Relaxed structures from a DFT study of the etch step HF(g) → F (on 1 W) + H (on 1 O) (HF splitting its H-F bond, starting over W and O) on W(110), with half a layer of O in threefold hollows (2×1)

They can include metastable forms and reference structures, such as a clean host or a free molecule. Learned potentials proposed many of the starting structures, and made any amorphous part.

A slab (FHO8W64), relaxed in r2SCAN+rVV10 with the first 32 atoms held:
74
Lattice="10.9511 0 0 -3.6504 10.3248 0 0 0 22.5" pbc="T T F"
W 0.913 1.291 6
W 3.65 1.291 6
W 6.388 1.291 6
W 9.126 1.291 6
W 0 3.872 6
W 2.738 3.872 6
W 5.475 3.872 6
W 8.213 3.872 6
W -0.913 6.453 6
W 1.825 6.453 6
W 4.563 6.453 6
W 7.301 6.453 6
W -1.825 9.034 6
W 0.913 9.034 6
W 3.65 9.034 6
W 6.388 9.034 6
W 0 0 8.235
W 2.738 0 8.235
W 5.476 0 8.235
W 8.213 0 8.235
W -0.913 2.581 8.235
W 1.825 2.581 8.235
W 4.563 2.581 8.235
W 7.301 2.581 8.235
W -1.825 5.162 8.235
W 0.913 5.162 8.235
W 3.65 5.162 8.235
W 6.388 5.162 8.235
W -2.738 7.744 8.235
W 0 7.744 8.235
W 2.738 7.744 8.235
W 5.475 7.744 8.235
W 0.904 1.302 10.499
W 3.631 1.3 10.459
W 6.376 1.301 10.5
W 9.105 1.304 10.462
W -0.009 3.88 10.498
W 2.724 3.887 10.471
W 5.462 3.887 10.505
W 8.194 3.882 10.458
W -0.921 6.462 10.496
W 1.813 6.462 10.465
W 4.553 6.463 10.508
W 7.283 6.466 10.459
W -1.834 9.044 10.498
W 0.895 9.045 10.459
W 3.642 9.046 10.498
W 6.372 9.052 10.454
W 5.376 0.082 12.665
W 10.85 0.082 12.661
W 1.834 2.547 12.713
W 4.463 2.648 12.66
W 7.309 2.559 12.719
W 9.931 2.66 12.664
W 0.906 5.13 12.707
W 6.405 5.138 12.71
W 3.517 5.217 12.709
W 9.014 5.246 12.66
W 0.02 7.717 12.716
W 5.497 7.733 12.706
W 2.644 7.825 12.655
W 8.122 7.831 12.657
W -0.896 10.297 12.715
W 4.575 10.302 12.718
O 1.331 0.902 13.853
O 6.807 0.908 13.859
O 0.421 3.485 13.853
O 5.884 3.489 13.861
O -0.494 6.065 13.852
O 5.084 6.12 13.902
O -1.401 8.649 13.855
O 4.077 8.65 13.856
F 3.343 5.036 15.114
H 4.163 5.551 15.058

A slab (FHO8W64), relaxed in r2SCAN+rVV10 with the first 32 atoms held:
74
Lattice="10.9511 0 0 -3.6504 10.3248 0 0 0 22.5" pbc="T T F"
W 0.913 1.291 6
W 3.65 1.291 6
W 6.388 1.291 6
W 9.126 1.291 6
W 0 3.872 6
W 2.738 3.872 6
W 5.475 3.872 6
W 8.213 3.872 6
W -0.913 6.453 6
W 1.825 6.453 6
W 4.563 6.453 6
W 7.301 6.453 6
W -1.825 9.034 6
W 0.913 9.034 6
W 3.65 9.034 6
W 6.388 9.034 6
W 0 0 8.235
W 2.738 0 8.235
W 5.476 0 8.235
W 8.213 0 8.235
W -0.913 2.581 8.235
W 1.825 2.581 8.235
W 4.563 2.581 8.235
W 7.301 2.581 8.235
W -1.825 5.162 8.235
W 0.913 5.162 8.235
W 3.65 5.162 8.235
W 6.388 5.162 8.235
W -2.738 7.744 8.235
W 0 7.744 8.235
W 2.738 7.744 8.235
W 5.475 7.744 8.235
W 0.904 1.299 10.499
W 3.633 1.301 10.461
W 6.378 1.301 10.503
W 9.107 1.302 10.46
W -0.009 3.881 10.499
W 2.719 3.885 10.46
W 5.466 3.882 10.501
W 8.195 3.882 10.46
W -0.922 6.463 10.5
W 1.808 6.465 10.462
W 4.553 6.462 10.503
W 7.284 6.466 10.459
W -1.834 9.044 10.5
W 0.896 9.045 10.461
W 3.641 9.044 10.501
W 6.37 9.046 10.46
W 5.379 0.079 12.668
W 10.85 0.079 12.663
W 1.837 2.553 12.711
W 7.317 2.557 12.72
W 4.456 2.655 12.652
W 9.934 2.663 12.663
W 0.928 5.135 12.717
W 6.406 5.142 12.71
W 3.55 5.241 12.67
W 9.028 5.245 12.665
W 0.018 7.718 12.717
W 5.493 7.72 12.716
W 2.64 7.826 12.664
W 8.116 7.824 12.662
W -0.896 10.297 12.718
W 4.578 10.301 12.718
O 1.333 0.905 13.85
O 6.808 0.906 13.86
O 0.421 3.486 13.85
O 5.912 3.49 13.883
O -0.49 6.068 13.854
O 4.995 6.074 13.854
O -1.404 8.649 13.853
O 4.074 8.651 13.856
H 4.839 3.715 15.256
F 3.956 3.734 15.583

A slab (FHO8W64), relaxed in r2SCAN+rVV10 with the first 32 atoms held:
74
Lattice="10.9511 0 0 -3.6504 10.3248 0 0 0 22.5" pbc="T T F"
W 0.913 1.291 6
W 3.65 1.291 6
W 6.388 1.291 6
W 9.126 1.291 6
W 0 3.872 6
W 2.738 3.872 6
W 5.475 3.872 6
W 8.213 3.872 6
W -0.913 6.453 6
W 1.825 6.453 6
W 4.563 6.453 6
W 7.301 6.453 6
W -1.825 9.034 6
W 0.913 9.034 6
W 3.65 9.034 6
W 6.388 9.034 6
W 0 0 8.235
W 2.738 0 8.235
W 5.476 0 8.235
W 8.213 0 8.235
W -0.913 2.581 8.235
W 1.825 2.581 8.235
W 4.563 2.581 8.235
W 7.301 2.581 8.235
W -1.825 5.162 8.235
W 0.913 5.162 8.235
W 3.65 5.162 8.235
W 6.388 5.162 8.235
W -2.738 7.744 8.235
W 0 7.744 8.235
W 2.738 7.744 8.235
W 5.475 7.744 8.235
W 0.903 1.301 10.498
W 3.632 1.303 10.461
W 6.379 1.3 10.499
W 9.107 1.302 10.46
W -0.01 3.882 10.499
W 2.719 3.883 10.461
W 5.466 3.882 10.499
W 8.195 3.883 10.46
W -0.923 6.463 10.499
W 1.807 6.464 10.46
W 4.555 6.463 10.505
W 7.281 6.465 10.461
W -1.836 9.044 10.501
W 0.894 9.045 10.461
W 3.643 9.043 10.5
W 6.369 9.045 10.463
W 5.378 0.085 12.662
W 10.854 0.088 12.659
W 1.841 2.558 12.718
W 7.317 2.557 12.716
W 4.464 2.665 12.663
W 9.939 2.666 12.663
W 0.927 5.137 12.717
W 6.399 5.138 12.71
W 3.544 5.243 12.663
W 9.025 5.246 12.663
W 0.018 7.718 12.716
W 5.498 7.736 12.729
W 2.637 7.825 12.66
W 8.123 7.828 12.662
W -0.895 10.302 12.717
W 4.579 10.302 12.718
O 1.334 0.908 13.853
O 6.812 0.908 13.856
O 0.42 3.489 13.856
O 5.901 3.49 13.855
O -0.493 6.07 13.854
O 4.982 6.052 13.885
O -1.403 8.655 13.854
O 4.059 8.655 13.854
H 5.678 6.922 15.31
F 6.264 7.643 15.459
